Relaxed structures: SrPd2Ga

One point defect at a time was put into SrPd2Ga: Ga vacancy (site 1 of 2); Sr vacancy (16-fold site). The perfect cell has 48 atoms. Its lattice was held, and the atoms relaxed.

SrPd2Ga (R-3m), relaxed in r2SCAN:
{"group": "R-3m", "cell": {"a": 5.718, "c": 24.662}, "sites": [["Ga", "3b", 0, 0, 0.5], ["Ga", "6c", 0, 0, 0.3316], ["Pd", "18h", 0.0029, 0.5014, 0.0797], ["Sr", "3a", 0, 0, 0], ["Sr", "6c", 0, 0, 0.1395]]}

SrPd2Ga (R-3m), relaxed in PBEsol:
{"group": "R-3m", "cell": {"a": 5.655, "c": 24.532}, "sites": [["Ga", "3b", 0, 0, 0.5], ["Ga", "6c", 0, 0, 0.332], ["Pd", "18h", 0.002, 0.501, 0.0802], ["Sr", "3a", 0, 0, 0], ["Sr", "6c", 0, 0, 0.1392]]}

SrPd2Ga (R-3m), relaxed in r2SCAN+D3(BJ)-ATM:
{"group": "R-3m", "cell": {"a": 5.695, "c": 24.569}, "sites": [["Ga", "3b", 0, 0, 0.5], ["Ga", "6c", 0, 0, 0.3317], ["Pd", "18h", 0.0025, 0.5013, 0.0799], ["Sr", "3a", 0, 0, 0], ["Sr", "6c", 0, 0, 0.1393]]}

A neutral Ga vacancy (site 1 of 2) in SrPd2Ga (R-3m), 48-atom cell, relaxed in r2SCAN:
{"group": "R-3m", "cell": {"a": 11.437, "c": 24.662}, "sites": [["Ga", "6c", 0, 0, 0.3295], ["Ga", "9d", 0, 0.5, 0.5], ["Ga", "18h", 0.0044, 0.5022, 0.6674], ["Pd", "18h", 0.0825, 0.1651, 0.5918], ["Pd", "18h", 0.0847, 0.1694, 0.7468], ["Pd", "36i", 0.0002, 0.2505, 0.9198], ["Sr", "3a", 0, 0, 0], ["Sr", "6c", 0, 0, 0.1402], ["Sr", "9e", 0, 0.5, 0], ["Sr", "18h", 0.0067, 0.5034, 0.1396]]}

A neutral Ga vacancy (site 1 of 2) in SrPd2Ga (R-3m), 48-atom cell, relaxed in PBEsol:
{"group": "R-3m", "cell": {"a": 11.311, "c": 24.532}, "sites": [["Ga", "6c", 0, 0, 0.33], ["Ga", "9d", 0, 0.5, 0.5], ["Ga", "18h", 0.0036, 0.5018, 0.6672], ["Pd", "18h", 0.0826, 0.1652, 0.5909], ["Pd", "18h", 0.0844, 0.1687, 0.7474], ["Pd", "36i", 0.0001, 0.2504, 0.0806], ["Sr", "3a", 0, 0, 0], ["Sr", "6c", 0, 0, 0.1398], ["Sr", "9e", 0, 0.5, 0], ["Sr", "18h", 0.0069, 0.5034, 0.1393]]}

A neutral Ga vacancy (site 1 of 2) in SrPd2Ga (R-3m), 48-atom cell, relaxed in r2SCAN+D3(BJ)-ATM:
{"group": "R-3m", "cell": {"a": 11.39, "c": 24.569}, "sites": [["Ga", "6c", 0, 0, 0.3297], ["Ga", "9d", 0, 0.5, 0.5], ["Ga", "18h", 0.0038, 0.5019, 0.6674], ["Pd", "18h", 0.0825, 0.1651, 0.5912], ["Pd", "18h", 0.0846, 0.1691, 0.747], ["Pd", "36i", 0.0001, 0.2504, 0.9197], ["Sr", "3a", 0, 0, 0], ["Sr", "6c", 0, 0, 0.1401], ["Sr", "9e", 0, 0.5, 0], ["Sr", "18h", 0.007, 0.5035, 0.1395]]}

A neutral Sr vacancy (16-fold site) in SrPd2Ga (R-3m), 48-atom cell, relaxed in r2SCAN:
{"group": "R3m", "cell": {"a": 11.437, "c": 24.662}, "sites": [["Ga", "3a", 0, 0, 0.3345], ["Ga", "3a", 0, 0, 0.5005], ["Ga", "3a", 0, 0, 0.667], ["Ga", "9b", 0.0042, 0.5021, 0.6705], ["Ga", "9b", 0.1693, 0.3386, 0.8355], ["Ga", "9b", 0.1706, 0.3411, 0.6659], ["Pd", "9b", 0.0829, 0.1658, 0.5876], ["Pd", "9b", 0.0836, 0.1671, 0.744], ["Pd", "9b", 0.1645, 0.0822, 0.2551], ["Pd", "9b", 0.1653, 0.0827, 0.4154], ["Pd", "18c", 0.0039, 0.2617, 0.9216], ["Pd", "18c", 0.0793, 0.4099, 0.7479], ["Sr", "3a", 0, 0, 0.1233], ["Sr", "3a", 0, 0, 0.9515], ["Sr", "9b", 0.0009, 0.5004, 0.8603], ["Sr", "9b", 0.0023, 0.5011, 0.0027], ["Sr", "9b", 0.18, 0.3601, 0.4782]]}

A neutral Sr vacancy (16-fold site) in SrPd2Ga (R-3m), 48-atom cell, relaxed in PBEsol:
{"group": "R3m", "cell": {"a": 11.311, "c": 24.532}, "sites": [["Ga", "3a", 0, 0, 0.3344], ["Ga", "3a", 0, 0, 0.5005], ["Ga", "3a", 0, 0, 0.6669], ["Ga", "9b", 0.003, 0.5015, 0.6698], ["Ga", "9b", 0.1683, 0.3366, 0.835], ["Ga", "9b", 0.1699, 0.3399, 0.6662], ["Pd", "9b", 0.0831, 0.1661, 0.5871], ["Pd", "9b", 0.0835, 0.1669, 0.7448], ["Pd", "9b", 0.1648, 0.0824, 0.2543], ["Pd", "9b", 0.1657, 0.0828, 0.4156], ["Pd", "18c", 0.003, 0.2597, 0.9209], ["Pd", "18c", 0.0799, 0.4113, 0.748], ["Sr", "3a", 0, 0, 0.1257], ["Sr", "3a", 0, 0, 0.9578], ["Sr", "9b", 0.0009, 0.5004, 0.8607], ["Sr", "9b", 0.002, 0.501, 0.0025], ["Sr", "9b", 0.1786, 0.3571, 0.4775]]}

A neutral Sr vacancy (16-fold site) in SrPd2Ga (R-3m), 48-atom cell, relaxed in r2SCAN+D3(BJ)-ATM:
{"group": "R3m", "cell": {"a": 11.39, "c": 24.569}, "sites": [["Ga", "3a", 0, 0, 0.3343], ["Ga", "3a", 0, 0, 0.5005], ["Ga", "3a", 0, 0, 0.6671], ["Ga", "9b", 0.0038, 0.5019, 0.6703], ["Ga", "9b", 0.1689, 0.3377, 0.8353], ["Ga", "9b", 0.1703, 0.3405, 0.666], ["Pd", "9b", 0.0829, 0.1659, 0.5874], ["Pd", "9b", 0.0835, 0.1671, 0.7445], ["Pd", "9b", 0.1645, 0.0823, 0.2547], ["Pd", "9b", 0.1655, 0.0827, 0.4154], ["Pd", "18c", 0.0035, 0.261, 0.9213], ["Pd", "18c", 0.0796, 0.4106, 0.748], ["Sr", "3a", 0, 0, 0.1243], ["Sr", "3a", 0, 0, 0.9539], ["Sr", "9b", 0.0007, 0.5003, 0.8605], ["Sr", "9b", 0.0021, 0.5011, 0.0026], ["Sr", "9b", 0.1794, 0.3588, 0.4779]]}
